Relaxed structures from a DFT study of one Li atom on free-standing monolayer 1H-WSe2 with two neighbouring empty Se columns

They can include metastable forms and reference structures, such as a clean host or a free molecule. Learned potentials proposed many of the starting structures, and made any amorphous part.

A slab (LiSe50W27, net moment 1 μB), relaxed in r2SCAN+rVV10:
78
Lattice="14.8463 8.5715 0 -14.8463 8.5715 0 0 0 17" pbc="T T F"
Se 0.71 4.239 6.444
Se 4.004 4.138 6.54
Se -5.771 4.288 6.5
Se -2.473 4.271 6.49
Se 7.42 4.284 6.518
Se -10.856 7.072 6.463
Se 2.459 7.09 6.508
Se 5.802 7.093 6.513
Se -7.489 7.158 6.511
Se -4.152 7.178 6.5
Se -0.857 7.177 6.498
Se 9.243 7.2 6.532
Se 12.841 7.427 6.513
Se -9.264 9.97 6.538
Se -5.806 10.046 6.516
Se 0.824 10.001 6.502
Se 4.147 9.957 6.498
Se 7.491 9.974 6.501
Se 10.9 10.047 6.489
Se -2.467 10.07 6.502
Se 2.489 12.846 6.476
Se 5.791 12.817 6.495
Se -4.002 12.974 6.528
Se -0.7 12.983 6.497
Se 1.826 1.061 6.562
W 14.423 8.567 8.122
W 0.991 13.931 8.149
W 3.816 2.202 8.167
W -2.284 2.4 8.155
W 0.387 2.454 8.16
W -7.434 5.23 8.161
W 2.38 5.162 8.163
W 5.727 5.175 8.163
W -4.135 5.258 8.159
W -0.868 5.257 8.159
W 9.135 5.277 8.162
W -12.599 7.634 8.159
W 4.134 8.05 8.161
W -9.2 8.059 8.166
W -5.813 8.121 8.163
W -2.497 8.148 8.162
W 0.813 8.089 8.161
W 7.497 8.08 8.162
W 10.995 8.195 8.158
W -7.506 10.943 8.165
W 2.491 10.924 8.159
W 5.812 10.912 8.161
W -4.104 11.025 8.163
W -0.793 11.011 8.163
W 9.148 10.951 8.16
W 4.126 13.758 8.162
W -2.271 13.992 8.154
Se 1.82 1.062 9.777
Se 4.005 4.142 9.789
Se -5.769 4.288 9.82
Se -2.472 4.269 9.824
Se 7.422 4.287 9.808
Se 2.459 7.091 9.815
Se 5.802 7.095 9.811
Se -7.485 7.155 9.815
Se -4.151 7.175 9.822
Se -0.857 7.175 9.823
Se 9.243 7.2 9.79
Se 12.868 7.439 9.794
Se -9.259 9.971 9.793
Se -5.805 10.046 9.811
Se 0.827 9.998 9.82
Se 4.147 9.957 9.821
Se 7.492 9.975 9.82
Se -2.468 10.067 9.824
Se 10.903 10.05 9.827
Se 2.487 12.842 9.834
Se 5.793 12.815 9.827
Se -4 12.977 9.792
Se -0.701 12.994 9.823
Se 0.706 4.243 9.879
Se -10.852 7.068 9.864
Li 0.71 15.596 10.556

A slab (LiSe50W27, net moment 1 μB), relaxed in r2SCAN+rVV10:
78
Lattice="14.8463 8.5715 0 -14.8463 8.5715 0 0 0 17" pbc="T T F"
Se -2.2 15.828 6.438
Se 0.779 4.133 6.51
Se -2.406 4.182 6.51
Se 4.094 4.207 6.521
Se -5.746 4.269 6.509
Se -7.46 7.145 6.514
Se -4.11 7.125 6.506
Se -0.811 7.122 6.498
Se 2.482 7.09 6.509
Se 5.806 7.125 6.516
Se -10.883 7.168 6.526
Se 9.189 7.168 6.517
Se -12.646 9.829 6.511
Se -9.148 9.986 6.524
Se -5.77 10.006 6.515
Se -2.441 10.024 6.502
Se 0.847 10.001 6.499
Se 4.137 10.003 6.507
Se 7.49 9.995 6.51
Se 10.92 10.002 6.509
Se -7.401 12.854 6.513
Se -4.044 12.903 6.511
Se 5.764 12.863 6.51
Se -0.726 12.97 6.494
Se 2.413 12.953 6.51
W 0.815 14.078 8.147
W -0.544 16.568 8.097
W 0.526 2.226 8.165
W -2.175 2.279 8.154
W -7.42 5.23 8.168
W -4.088 5.203 8.163
W -0.803 5.198 8.161
W 2.45 5.161 8.168
W 5.773 5.205 8.17
W -12.675 7.951 8.173
W -9.145 8.089 8.173
W -5.775 8.085 8.167
W -2.454 8.097 8.161
W 0.837 8.079 8.161
W 4.135 8.079 8.165
W 7.491 8.088 8.166
W 10.92 8.115 8.154
W -10.847 10.871 8.176
W -7.444 10.944 8.17
W 5.803 10.947 8.166
W 9.168 10.936 8.164
W -4.089 10.978 8.163
W -0.779 10.997 8.156
W 2.473 10.981 8.159
W -5.715 13.823 8.164
W 4.085 13.834 8.166
W -2.357 13.913 8.15
Se 0.772 4.145 9.82
Se -2.404 4.184 9.808
Se 4.094 4.217 9.822
Se -5.744 4.268 9.822
Se -7.454 7.143 9.825
Se -4.105 7.125 9.821
Se -0.811 7.125 9.823
Se 2.478 7.096 9.82
Se 5.806 7.129 9.819
Se -10.879 7.158 9.82
Se 9.199 7.17 9.807
Se -12.651 9.837 9.849
Se -9.141 9.987 9.823
Se -5.763 10.007 9.818
Se -2.436 10.026 9.818
Se 0.845 10.004 9.817
Se 4.132 10.006 9.82
Se 7.49 9.995 9.822
Se 10.935 9.995 9.809
Se -7.395 12.858 9.823
Se -4.034 12.909 9.809
Se 5.762 12.861 9.823
Se -0.724 12.973 9.808
Se 2.403 12.952 9.804
Se -2.148 15.849 9.837
Li -0.651 1.121 10.562

A slab (LiSe50W27, net moment 1 μB), relaxed in r2SCAN+rVV10:
78
Lattice="14.8463 8.5715 0 -14.8463 8.5715 0 0 0 17" pbc="T T F"
Se 0.802 4.085 6.531
Se -2.438 4.26 6.544
Se 4.149 4.289 6.483
Se 5.835 7.157 6.55
Se -13.943 9.034 6.544
Se -9.018 10.002 6.476
Se 4.173 9.984 6.549
Se 10.824 10.073 6.542
Se 2.563 12.862 6.515
Se -5.752 4.336 6.558
Se -0.795 7.117 6.562
Se 2.496 7.064 6.584
Se -10.905 7.22 6.581
Se -7.456 7.198 6.584
Se -4.098 7.178 6.552
Se 9.177 7.215 6.571
Se 12.576 7.333 6.565
Se 0.869 10.001 6.559
Se 7.477 10.038 6.557
Se -5.7 10.052 6.559
Se -2.396 10.051 6.561
Se -7.354 12.892 6.568
Se 5.798 12.893 6.56
Se -3.997 12.956 6.584
Se -0.678 12.999 6.59
W 0.313 2.317 8.229
W -2.375 2.383 8.228
W 2.5 5.083 8.21
W -0.797 5.178 8.217
W -7.409 5.27 8.222
W -4.096 5.271 8.22
W 5.783 5.253 8.209
W 9.159 5.303 8.221
W -12.759 7.522 8.239
W -5.745 8.14 8.218
W -2.439 8.118 8.218
W 0.849 8.08 8.214
W 4.175 8.076 8.212
W 7.486 8.131 8.218
W -9.14 8.203 8.221
W 10.843 8.208 8.233
W 2.533 10.93 8.22
W -7.382 10.956 8.213
W -4.038 11.017 8.222
W -0.742 10.999 8.226
W 5.81 10.971 8.22
W 9.125 11.006 8.223
W -10.449 11.079 8.205
W 1.094 13.848 8.236
W 4.142 13.834 8.234
W -2.336 13.963 8.232
W 13.911 8.663 8.251
Se 2.499 7.061 9.838
Se 0.811 4.106 9.904
Se -5.751 4.339 9.885
Se -2.434 4.269 9.899
Se 4.15 4.282 9.931
Se 7.482 4.318 9.861
Se -0.793 7.118 9.869
Se -10.883 7.221 9.88
Se -7.453 7.201 9.857
Se -4.098 7.179 9.884
Se 5.829 7.15 9.876
Se 9.159 7.21 9.877
Se 12.535 7.324 9.936
Se -9.026 10.014 9.947
Se -2.403 10.04 9.881
Se 0.876 9.986 9.88
Se 4.174 9.974 9.884
Se 7.474 10.035 9.883
Se -5.708 10.052 9.877
Se 10.816 10.085 9.912
Se 2.572 12.836 9.939
Se -4.013 12.947 9.869
Se 5.807 12.886 9.891
Se -0.693 12.97 9.889
Se -13.894 9.099 9.951
Li 0.244 15.33 10.524

A slab (LiSe50W27, net moment 1 μB), relaxed in r2SCAN+rVV10:
78
Lattice="14.8463 8.5715 0 -14.8463 8.5715 0 0 0 17" pbc="T T F"
Se 4.155 4.317 6.593
Se -8.985 10.006 6.594
Se 0.806 4.048 6.693
Se -5.751 4.342 6.696
Se -2.431 4.261 6.687
Se -0.788 7.107 6.704
Se 2.492 7.065 6.722
Se -10.912 7.243 6.747
Se -7.454 7.201 6.725
Se -4.091 7.178 6.691
Se 5.835 7.173 6.675
Se 9.17 7.217 6.689
Se 12.554 7.318 6.672
Se -13.961 9.003 6.686
Se -2.389 10.046 6.694
Se 0.871 10.003 6.697
Se 4.169 9.993 6.684
Se 7.476 10.05 6.689
Se -5.687 10.05 6.689
Se 10.824 10.08 6.667
Se -7.344 12.901 6.692
Se -3.996 12.949 6.701
Se 2.556 12.872 6.662
Se 5.791 12.904 6.698
Se -0.672 13.006 6.715
W 2.509 5.079 8.343
W 5.794 5.266 8.327
W 9.168 5.307 8.341
W 4.176 8.082 8.345
W 7.486 8.136 8.344
W -7.367 10.968 8.336
W -4.031 11.018 8.35
W -10.425 11.096 8.301
W 0.296 2.266 8.391
W -2.379 2.376 8.361
W -0.787 5.168 8.363
W -7.411 5.273 8.362
W -4.094 5.273 8.359
W -12.786 7.524 8.405
W -5.739 8.143 8.355
W -2.432 8.117 8.356
W 0.85 8.082 8.354
W -9.128 8.217 8.36
W 10.836 8.208 8.351
W 13.881 8.623 8.371
W 2.531 10.934 8.358
W -0.743 11.012 8.357
W 5.808 10.977 8.356
W 9.128 11.008 8.355
W 4.142 13.843 8.374
W 1.087 13.876 8.373
W -2.34 13.957 8.354
Se 0.82 4.083 10.048
Se -5.749 4.338 10.021
Se -2.433 4.261 10.035
Se 4.167 4.284 10.047
Se 7.495 4.334 9.981
Se -0.788 7.115 10.01
Se 2.502 7.061 9.973
Se -7.445 7.205 9.996
Se -4.092 7.182 10.023
Se 5.834 7.156 10.004
Se 9.162 7.212 9.999
Se 12.526 7.302 10.04
Se -2.395 10.049 10.014
Se 0.87 9.998 10.016
Se 4.172 9.98 10.021
Se 7.476 10.037 10.013
Se -5.696 10.061 10.006
Se 10.818 10.073 10.044
Se -4.007 12.949 9.994
Se 5.804 12.887 10.029
Se -0.685 13.001 10.008
Se -10.869 7.208 10.051
Se -14.055 8.972 10.149
Se -8.995 10.037 10.076
Se 2.552 12.851 10.073
Li -11.642 9.678 10.407

A slab (LiSe50W27, net moment 1 μB), relaxed in r2SCAN+rVV10:
78
Lattice="14.8463 8.5715 0 -14.8463 8.5715 0 0 0 17" pbc="T T F"
Se 12.599 7.354 6.542
Se -13.76 9.124 6.519
Se -2.45 4.247 6.604
Se 0.766 4.158 6.576
Se -5.763 4.308 6.619
Se -10.842 7.116 6.595
Se -0.826 7.142 6.619
Se 2.474 7.068 6.641
Se 5.804 7.108 6.63
Se -7.473 7.175 6.642
Se -4.126 7.171 6.616
Se 9.176 7.194 6.631
Se -5.769 10.039 6.631
Se 0.844 9.999 6.623
Se 4.155 9.96 6.62
Se 7.477 9.992 6.62
Se -2.432 10.062 6.618
Se 10.842 10.06 6.608
Se 5.808 12.836 6.617
Se -7.401 12.863 6.637
Se -4.023 12.946 6.624
Se 2.533 12.85 6.587
Se -0.667 13.009 6.639
Se 4.068 4.167 6.672
Se -9.192 9.997 6.674
W 14.033 8.675 8.141
W -2.333 13.973 8.247
W -2.329 2.362 8.276
W 0.408 2.36 8.254
W 2.428 5.129 8.297
W -7.418 5.243 8.287
W -0.835 5.208 8.274
W 5.764 5.202 8.29
W -4.113 5.254 8.278
W 9.139 5.28 8.276
W -12.608 7.591 8.255
W -9.166 8.102 8.304
W -5.78 8.122 8.284
W -2.468 8.131 8.276
W 0.828 8.08 8.282
W 4.144 8.053 8.286
W 7.479 8.092 8.284
W 10.883 8.185 8.271
W 2.509 10.923 8.283
W 5.812 10.928 8.284
W -7.446 10.953 8.291
W -4.08 11.015 8.276
W -0.768 11.018 8.28
W 9.126 10.973 8.283
W 4.154 13.776 8.288
W 1.089 13.918 8.293
W -10.833 10.877 8.378
Se -12.749 9.745 9.765
Se -5.754 4.307 9.944
Se -2.453 4.252 9.948
Se -0.832 7.139 9.934
Se 2.468 7.081 9.934
Se 5.809 7.115 9.944
Se -7.458 7.166 9.94
Se -4.118 7.17 9.941
Se 9.192 7.19 9.924
Se 12.693 7.374 9.89
Se -5.753 10.043 9.937
Se 0.84 9.999 9.94
Se 4.156 9.96 9.947
Se 7.48 9.993 9.947
Se -2.435 10.06 9.934
Se -7.387 12.87 9.936
Se -4.003 12.96 9.907
Se -0.693 13.02 9.923
Se 0.735 4.175 9.978
Se 4.089 4.216 9.972
Se -10.839 7.098 9.975
Se -9.133 9.993 9.976
Se 10.851 10.055 9.952
Se 2.536 12.833 9.982
Se 5.81 12.832 9.955
Li 0.451 15.758 10.481

A slab (LiSe50W27, net moment 1 μB), relaxed in r2SCAN+rVV10:
78
Lattice="14.8463 8.5715 0 -14.8463 8.5715 0 0 0 17" pbc="T T F"
Se 4.163 4.349 6.333
Se -9.049 10.035 6.35
Se 0.869 0.57 6.382
Se 0.818 4.104 6.435
Se -5.741 4.336 6.419
Se 7.491 4.339 6.429
Se -2.418 4.364 6.371
Se 2.512 7.104 6.443
Se -10.898 7.246 6.398
Se -4.105 7.201 6.412
Se -0.774 7.158 6.417
Se 5.858 7.194 6.419
Se 9.219 7.219 6.435
Se -2.406 10.037 6.422
Se 0.886 10.007 6.423
Se 4.173 10.021 6.417
Se -5.724 10.055 6.414
Se 7.509 10.056 6.419
Se 10.928 10.072 6.436
Se -4.014 12.92 6.427
Se -0.711 12.913 6.398
Se 2.484 12.916 6.406
Se 5.776 12.913 6.428
Se -2.225 15.804 6.394
Se -7.472 7.215 6.452
W 0.149 2.345 8.089
W -2.271 2.594 8.081
W 4.38 2.579 8.069
W 2.546 5.143 8.079
W -0.781 5.25 8.084
W -7.411 5.278 8.08
W -4.102 5.306 8.08
W 5.803 5.286 8.074
W 9.174 5.297 8.077
W -12.695 7.698 8.079
W -2.432 8.124 8.082
W 0.865 8.102 8.084
W 4.182 8.112 8.08
W -9.186 8.211 8.078
W -5.753 8.16 8.078
W 7.525 8.152 8.079
W 10.927 8.157 8.08
W -7.397 10.966 8.074
W -4.056 11.001 8.081
W -0.745 10.983 8.087
W 2.522 10.975 8.085
W 5.82 10.987 8.081
W 9.168 11.006 8.08
W -2.316 13.872 8.08
W 0.874 13.899 8.082
W 4.094 13.882 8.083
W -0.402 16.306 8.062
Se 0.823 4.115 9.735
Se -5.742 4.337 9.74
Se 7.488 4.338 9.721
Se 2.516 7.101 9.718
Se -7.471 7.216 9.705
Se -4.108 7.2 9.748
Se -0.776 7.158 9.749
Se 5.858 7.189 9.737
Se 9.214 7.215 9.722
Se -2.415 10.033 9.744
Se 0.889 10.001 9.748
Se 4.178 10.017 9.747
Se -5.73 10.057 9.741
Se 7.51 10.055 9.74
Se 10.927 10.073 9.724
Se -4.021 12.919 9.732
Se 5.781 12.912 9.734
Se 0.874 0.563 9.803
Se 4.165 4.34 9.812
Se -2.421 4.364 9.79
Se -10.889 7.242 9.762
Se -9.055 10.043 9.795
Se -0.726 12.911 9.779
Se 2.492 12.915 9.762
Se -2.224 15.802 9.76
Li 0.412 15.301 10.667

A slab (LiSe50W27, net moment 1 μB), relaxed in r2SCAN+rVV10:
78
Lattice="14.8463 8.5715 0 -14.8463 8.5715 0 0 0 17" pbc="T T F"
Se -2.434 4.345 6.624
Se 4.16 4.344 6.561
Se -9.046 10.006 6.586
Se -0.713 12.902 6.642
Se -2.241 15.78 6.646
Se 0.824 0.528 6.651
Se 0.806 4.074 6.69
Se -5.76 4.319 6.672
Se 7.488 4.326 6.666
Se -0.788 7.135 6.662
Se 2.499 7.086 6.687
Se -10.941 7.23 6.679
Se -7.496 7.192 6.704
Se -4.122 7.181 6.659
Se 5.848 7.184 6.659
Se 9.205 7.2 6.675
Se -5.732 10.034 6.654
Se -2.417 10.017 6.661
Se 0.873 9.988 6.666
Se 4.161 10.005 6.663
Se 7.495 10.042 6.667
Se 10.916 10.052 6.686
Se -4.021 12.899 6.665
Se 2.466 12.899 6.666
Se 5.75 12.899 6.684
W 0.125 2.312 8.349
W -2.289 2.573 8.335
W 4.365 2.564 8.283
W 2.539 5.123 8.319
W -0.793 5.23 8.333
W -7.432 5.259 8.334
W -4.119 5.289 8.33
W 5.8 5.271 8.308
W -5.772 8.14 8.324
W -2.446 8.107 8.326
W 0.85 8.083 8.327
W 4.17 8.093 8.324
W 7.513 8.134 8.322
W 10.908 8.133 8.325
W -9.202 8.192 8.33
W -7.402 10.958 8.306
W -4.066 10.981 8.319
W -0.76 10.967 8.328
W 2.509 10.951 8.333
W 5.805 10.967 8.332
W 9.155 10.986 8.33
W -2.329 13.847 8.325
W -5.679 13.85 8.315
W 0.86 13.887 8.34
W 4.074 13.862 8.346
W -0.446 16.277 8.346
W -12.746 7.682 8.37
Se 0.815 4.098 9.984
Se -5.757 4.317 9.99
Se -2.437 4.348 10.039
Se 4.161 4.319 10.039
Se 7.484 4.327 9.958
Se -0.791 7.142 9.994
Se 2.503 7.082 9.96
Se -7.485 7.198 9.957
Se -4.123 7.187 9.994
Se 5.848 7.169 9.979
Se 9.2 7.193 9.966
Se -9.048 10.04 10.035
Se -5.74 10.043 9.979
Se -2.425 10.019 9.986
Se 0.869 9.983 9.992
Se 4.162 9.995 9.996
Se 7.497 10.032 9.988
Se 10.912 10.046 9.975
Se -4.03 12.896 9.973
Se -0.726 12.897 10.02
Se 2.46 12.884 10.013
Se 5.763 12.886 9.99
Se -2.269 15.765 10.013
Se 0.723 0.517 10.104
Se -10.902 7.205 10.052
Li -11.665 9.719 10.439

A slab (LiSe50W27, net moment 1 μB), relaxed in r2SCAN+rVV10:
78
Lattice="14.8463 8.5715 0 -14.8463 8.5715 0 0 0 17" pbc="T T F"
Li 0.461 15.771 6.519
Se 0.736 4.176 7.022
Se 4.089 4.216 7.029
Se -10.838 7.099 7.027
Se -9.133 9.993 7.025
Se 10.853 10.055 7.049
Se 2.537 12.834 7.018
Se 5.811 12.832 7.046
Se -5.754 4.307 7.056
Se -2.452 4.252 7.053
Se -0.831 7.14 7.066
Se 2.469 7.081 7.066
Se 5.81 7.115 7.056
Se -7.457 7.166 7.06
Se -4.118 7.17 7.06
Se 9.194 7.19 7.076
Se 12.696 7.374 7.11
Se -5.753 10.043 7.064
Se 0.841 9.999 7.061
Se 4.157 9.961 7.053
Se 7.482 9.993 7.054
Se -2.434 10.06 7.066
Se -7.386 12.87 7.064
Se -4.001 12.96 7.093
Se -0.692 13.02 7.078
Se -12.752 9.744 7.235
W -10.834 10.876 8.623
W -2.328 2.363 8.725
W 0.409 2.362 8.748
W 2.429 5.13 8.704
W -7.417 5.244 8.713
W -0.834 5.208 8.727
W 5.765 5.202 8.71
W -4.112 5.254 8.723
W 9.14 5.28 8.724
W -12.608 7.592 8.747
W -9.165 8.102 8.697
W -5.78 8.122 8.716
W -2.468 8.132 8.725
W 0.829 8.08 8.718
W 4.145 8.053 8.715
W 7.481 8.092 8.716
W 10.885 8.185 8.73
W 2.51 10.924 8.717
W 5.813 10.928 8.717
W -7.445 10.953 8.709
W -4.079 11.016 8.724
W -0.768 11.018 8.721
W 9.127 10.973 8.718
W 4.155 13.776 8.713
W 1.089 13.919 8.707
W -2.332 13.973 8.754
W 14.037 8.675 8.861
Se 4.068 4.167 10.328
Se -9.192 9.998 10.327
Se -2.45 4.248 10.397
Se 0.767 4.16 10.425
Se -5.762 4.308 10.381
Se -10.841 7.116 10.406
Se -0.825 7.142 10.381
Se 2.475 7.069 10.36
Se 5.805 7.108 10.37
Se -7.472 7.175 10.359
Se -4.125 7.171 10.384
Se 9.178 7.194 10.369
Se -5.769 10.039 10.37
Se 0.845 9.999 10.377
Se 4.157 9.961 10.38
Se 7.478 9.992 10.38
Se -2.431 10.062 10.382
Se 10.844 10.06 10.392
Se 5.808 12.837 10.383
Se -7.4 12.864 10.363
Se -4.022 12.947 10.376
Se 2.534 12.851 10.414
Se -0.666 13.009 10.361
Se 12.601 7.354 10.458
Se -13.757 9.127 10.481

A slab (Se50W27), relaxed in r2SCAN+rVV10:
77
Lattice="14.8463 8.5715 0 -14.8463 8.5715 0 0 0 17" pbc="T T F"
Se 0.801 4.084 6.814
Se -5.753 4.338 6.839
Se -2.435 4.265 6.826
Se 4.155 4.255 6.802
Se -0.792 7.119 6.848
Se -4.097 7.182 6.836
Se 5.834 7.15 6.841
Se 9.175 7.212 6.848
Se 12.566 7.321 6.819
Se -13.947 9.026 6.784
Se -9.027 10.036 6.788
Se 0.871 9.999 6.843
Se 4.172 9.981 6.834
Se 7.478 10.036 6.839
Se -5.701 10.056 6.842
Se -2.398 10.052 6.84
Se 10.83 10.075 6.815
Se 2.556 12.863 6.795
Se 5.799 12.893 6.836
Se 2.5 7.054 6.873
Se -10.893 7.232 6.851
Se -7.457 7.208 6.863
Se -7.351 12.896 6.852
Se -3.998 12.953 6.856
Se -0.674 13.004 6.854
W 0.316 2.291 8.5
W -2.366 2.382 8.5
W 2.502 5.07 8.501
W -0.792 5.178 8.501
W 5.798 5.244 8.501
W -7.413 5.276 8.501
W -4.097 5.274 8.501
W 9.163 5.302 8.501
W -12.769 7.533 8.5
W -5.748 8.144 8.501
W -2.437 8.122 8.501
W 0.852 8.078 8.501
W 4.173 8.071 8.501
W 7.489 8.127 8.501
W -9.139 8.22 8.501
W 10.851 8.205 8.5
W 13.917 8.643 8.5
W 2.533 10.933 8.501
W -10.539 11.016 8.501
W -7.373 10.974 8.501
W -4.039 11.02 8.501
W -0.745 11.011 8.501
W 5.81 10.972 8.501
W 9.13 11.004 8.501
W 4.144 13.846 8.5
W 1.091 13.882 8.5
W -2.331 13.964 8.5
Se 2.499 7.054 10.13
Se -10.894 7.232 10.15
Se -7.457 7.208 10.139
Se -3.998 12.953 10.144
Se -0.674 13.004 10.145
Se 0.8 4.083 10.188
Se -5.753 4.338 10.162
Se -2.434 4.265 10.175
Se 4.155 4.255 10.201
Se -0.792 7.119 10.155
Se -4.097 7.182 10.166
Se 5.834 7.15 10.162
Se 9.175 7.212 10.153
Se 12.566 7.321 10.18
Se -13.948 9.024 10.216
Se -9.027 10.036 10.215
Se 0.871 10 10.159
Se 4.172 9.981 10.168
Se 7.478 10.036 10.163
Se -5.7 10.056 10.16
Se -2.398 10.052 10.161
Se 10.831 10.075 10.185
Se -7.351 12.897 10.151
Se 2.556 12.864 10.205
Se 5.799 12.893 10.165
